Relaxed structures from a DFT study of the gas-phase oxidative addition IrCl(CO)2 + SiH2Cl2 → Ir(SiH2Cl)Cl2(CO)2

They can include metastable forms and fragments. Learned potentials proposed many of the starting structures.

A free molecule (2 C, 3 Cl, 2 H, 1 Ir, 2 O and 1 Si atoms, singlet), relaxed in ωB97X-D3(BJ):
11
pbc="F F F"
Ir -0.941 0.06 0.423
C -0.705 1.762 -0.376
O -0.581 2.776 -0.87
C 0.08 0.453 1.984
O 0.688 0.657 2.917
Cl -2.123 -0.579 -1.464
Cl -1.423 -1.966 1.394
Si 0.823 -0.708 -0.89
H 0.693 -2.16 -1.08
H 0.901 0.058 -2.147
Cl 2.589 -0.354 0.109

The reactants' complex (2 C, 3 Cl, 2 H, 1 Ir, 2 O and 1 Si atoms, singlet), relaxed in ωB97X-D3(BJ):
11
pbc="F F F"
Ir 0.62 -0.935 0.403
C 1.342 -2.581 -0.003
O 1.782 -3.598 -0.272
C 1.28 -1.046 2.136
O 1.682 -1.105 3.205
Cl -0.257 -0.687 -1.745
Cl -2.022 3.678 -0.355
Si -1.299 1.856 -0.973
H -0.287 2.148 -1.988
H -2.472 1.028 -1.25
Cl -0.369 1.24 0.843
